Relaxed surfaces of CdLi2GeO4 (I-42m)

Miller indices refer to the conventional cell with roughly a = 4.8 Å, c = 8.2 Å. A slab's termination, or an adsorbate's site, needn't be the most stable one. Unless it was free, the lattice is the bulk crystal's, which may come from another functional.

A (001) slab (3 Cd, 3 Ge, 6 Li and 12 O atoms), relaxed in r2SCAN:
24
Lattice="4.7753 0 0 0 4.7753 0 0 0 26.4333" pbc="T T F"
Li 0 2.388 7.362
O 1.294 1.437 8.17
O 3.481 3.339 8.17
Ge 2.388 2.388 9.182
Cd 0 0 9.284
O 3.372 1.367 10.248
O 1.403 3.408 10.248
Li 2.388 0 11.214
Li 0 2.388 11.205
O 1.01 1.014 12.179
O 3.766 3.762 12.179
Ge 0 0 13.217
Cd 2.388 2.388 13.217
O 3.766 1.014 14.254
O 1.01 3.762 14.254
Li 2.388 0 15.219
Li 0 2.388 15.228
O 1.403 1.367 16.185
O 3.372 3.408 16.185
Cd 0 0 17.15
Ge 2.388 2.388 17.251
O 3.481 1.437 18.263
O 1.294 3.339 18.263
Li 0 2.388 19.072

A (101) slab (6 Cd, 6 Ge, 12 Li and 24 O atoms), relaxed in r2SCAN:
48
Lattice="4.7753 0 0 0 9.3474 0 0 0 26.6954" pbc="T T F"
O 4.136 2.665 7.735
Cd 0.224 0.724 7.817
O 1.206 8.223 7.917
Li 0.094 6.571 8.142
Li 2.685 2.042 8.778
O 0.894 5.001 8.778
Ge 0.094 3.516 9.118
O 3.343 0.347 9.235
Ge 2.311 8.279 9.315
O 3.317 6.833 9.369
O 1.085 2.142 9.748
Li 2.377 5.2 9.913
O 3.677 3.807 10.411
Li 4.74 0.55 10.606
O 1.303 8.458 10.767
Cd 4.72 6.738 11.06
Cd 2.383 2.447 11.563
O 1.366 5.188 11.713
Li 4.73 3.931 12.149
O 3.679 0.76 12.194
Li 2.345 8.648 12.426
O 3.39 6.997 12.829
Ge 2.34 5.612 13.124
O 0.923 2.537 13.217
O 3.311 4.165 13.478
Ge 4.728 1.091 13.571
O 1.002 9.053 13.866
Li 4.733 7.402 14.269
Li 2.342 2.772 14.546
O 1.292 5.943 14.501
O 3.754 1.515 14.983
Cd 4.771 4.255 15.132
Cd 2.332 9.311 15.636
O 3.691 7.591 15.928
Li 2.352 6.152 16.089
O 1.289 2.895 16.285
Li 4.765 1.502 16.782
O 3.473 4.56 16.948
O 0.93 9.216 17.327
Ge 4.699 7.77 17.381
O 0.955 6.355 17.461
Ge 2.481 3.186 17.577
O 3.281 1.701 17.918
Li 0.298 4.66 17.918
Li 2.482 0.132 18.554
O 3.594 7.826 18.779
Cd 2.612 5.978 18.879
O 1.749 4.037 18.961

A (112) slab (5 Cd, 5 Ge, 10 Li and 20 O atoms), relaxed in r2SCAN with the first 16 atoms held:
40
Lattice="5.2483 0 0 0 6.7533 0 0 0 27.1504" pbc="T T F"
Cd 0.903 0 11.539
Li 3.527 1.688 11.539
Ge 0.903 3.377 11.539
Li 3.527 5.065 11.539
O 4.436 3.377 11.968
O 1.697 1.944 12.205
O 1.697 4.809 12.205
O 4.107 0 12.36
Ge 3.979 0 14.124
Li 1.355 1.688 14.124
Cd 3.979 3.377 14.124
Li 1.355 5.065 14.124
O 2.264 0 14.553
O 4.773 1.433 14.79
O 4.773 5.321 14.79
O 1.935 3.377 14.945
O 2.563 1.424 7.661
Ge 3.095 0.2 8.829
Cd 3.177 3.22 8.778
O 3.871 5.328 8.762
Li 0.696 1.536 8.944
Li 0.486 5.084 8.999
O 1.496 6.571 9.506
O 4.157 1.284 9.774
O 1.087 3.383 9.761
Cd 1.748 0.001 16.729
Li 4.352 1.677 16.674
Ge 1.73 3.377 16.698
Li 4.352 5.077 16.674
O 5.243 3.377 17.011
O 4.911 0.001 17.431
O 2.51 1.983 17.462
O 2.51 4.771 17.462
Ge 4.591 0.001 19.199
Cd 4.714 3.378 19.15
Li 1.914 1.449 19.285
Li 1.915 5.307 19.285
O 2.909 0.001 19.548
O 0.118 1.487 19.786
O 0.118 5.268 19.786

A (114) slab (6 Cd, 6 Ge, 12 Li and 24 O atoms), relaxed in r2SCAN with the first 23 atoms held:
48
Lattice="6.7533 0 0 3.3767 7.8581 0 0 0 25.5264" pbc="T T F"
Cd 3.377 7.01 10.54
Ge 6.753 7.01 10.54
O 3.377 4.81 10.643
Li 1.688 1.63 11.403
Li 5.065 1.63 11.403
O 5.321 7.54 11.431
O 8.186 7.54 11.431
O 3.377 2.347 12.108
Ge 3.377 4.108 12.266
Cd 6.753 4.108 12.266
O 6.753 1.908 12.369
Li 5.065 6.587 13.129
Li 8.442 6.587 13.129
O 4.809 4.638 13.157
O 8.697 4.638 13.157
O 3.377 7.304 13.834
Cd 3.377 1.207 13.993
Ge 6.753 1.207 13.993
O 6.753 6.864 14.096
O 1.433 1.737 14.884
O 5.321 1.737 14.884
Li 1.688 3.685 14.856
Li 5.065 3.685 14.856
O 1.488 1.95 7.349
Li 5.064 7.847 7.767
Cd 3.335 2.005 8.622
O 6.796 0.169 8.705
Ge 7.033 1.918 8.662
O 6.608 7.68 8.924
O 5.414 2.68 8.951
Li 5.175 4.397 9.687
Li 8.382 4.434 9.844
O 1.359 2.628 9.896
O 6.745 5.24 10.387
O 6.755 4.433 15.584
Cd 3.432 6.068 15.613
Ge 6.746 6.191 15.727
O 3.376 3.94 15.788
Li 1.877 0.766 16.529
Li 4.763 0.795 16.534
O 5.296 6.761 16.536
O 8.224 6.728 16.608
O 3.294 1.551 17.292
Ge 3.317 3.269 17.457
Cd 6.598 3.764 17.721
O 1.868 4 18.215
Li 8.699 5.825 18.173
O 4.686 3.831 18.395

A (110) slab (4 Cd, 4 Ge, 8 Li and 16 O atoms), relaxed in r2SCAN:
32
Lattice="5.2483 0 0 -0.9033 5.17 0 0 0 27.8866" pbc="T T F"
Li 4.653 2.583 7.282
O 1.042 3.229 7.487
Ge 1.993 2.686 8.822
O 3.721 3.083 8.783
O 2.119 0.949 9.006
Cd -0.392 4.831 9.027
O 1.258 3.38 10.305
Li 2.783 0.09 10.599
Li 4.724 2.485 10.564
O 4.601 0.605 10.782
Cd 2.12 2.638 12.215
O 4.222 3.382 12.246
O 1.78 0.442 12.283
Ge -0.834 5.147 12.264
O 4.501 0.655 13.681
Li -0.415 2.584 13.931
Li 1.757 5.169 13.955
O 1.425 3.24 14.205
O 2.049 0.797 15.641
Ge 2.241 2.562 15.622
O 3.953 3.027 15.603
Cd 5.196 0.053 15.672
O 1.525 3.19 17.105
Li -0.293 2.675 17.288
Li 1.648 5.07 17.323
O 4.334 0.795 17.582
Cd 2.684 2.246 18.86
O 4.291 3.534 18.88
Ge 5.069 0.101 19.065
O 1.548 0.498 19.103
O 4.118 0.644 20.4
Li 1.577 5.168 20.604

A (111) slab (7 Cd, 7 Ge, 14 Li and 28 O atoms), relaxed in r2SCAN with the first 26 atoms held:
56
Lattice="6.7533 0 0 -3.3767 8.7162 0 0 0 26.3603" pbc="T T F"
O -1.944 8.364 10.87
O 1.944 8.364 10.87
Li -1.688 4.902 11.247
Li 1.688 4.902 11.247
O 3.377 5.897 11.388
O 0 5.699 11.859
Cd 0 2.396 12.025
Ge 3.377 2.396 12.025
O 1.944 3.352 12.427
O 4.809 3.352 12.427
Li -1.688 8.606 12.803
Li 1.688 8.606 12.803
O 3.377 0.885 12.944
O 0 0.687 13.416
Ge 0 6.1 13.582
Cd 3.377 6.1 13.582
O -1.433 7.056 13.983
O 1.433 7.056 13.983
Li 1.688 3.594 14.36
Li 5.065 3.594 14.36
O 0 4.589 14.501
O 3.377 4.391 14.972
Ge 0 1.088 15.138
Cd 3.377 1.088 15.138
O 1.433 2.043 15.54
O 5.321 2.043 15.54
O -1.544 4.249 7.792
O 1.489 3.429 7.996
Li -1.363 6.162 8.123
Cd 3.156 4.602 8.41
Ge -0.04 4.013 8.672
O 3.682 6.725 8.798
O 0.261 5.701 9.158
Li 1.671 2.007 9.41
Li 5.046 1.466 9.847
O -0.218 2.685 9.868
O 3.35 2.125 10.285
Ge 3.405 7.388 10.416
Cd -0.009 7.453 10.519
Li -1.756 7.377 15.808
Li 1.748 7.311 15.864
O 3.368 8.268 15.971
O 0.01 7.948 16.425
Ge 3.373 4.713 16.706
Cd -0.132 5.43 16.694
O -2.146 5.922 17.072
O 1.939 5.655 17.165
Li 4.848 2.047 17.5
Li 2.017 2.08 17.482
O 3.441 3.239 17.611
Ge 0.085 8.209 18.228
Cd 3.547 8.201 18.155
O 4.984 0.387 18.466
O 2.019 0.487 18.519
Li 1.532 5.69 18.984
O 0.059 6.651 18.97
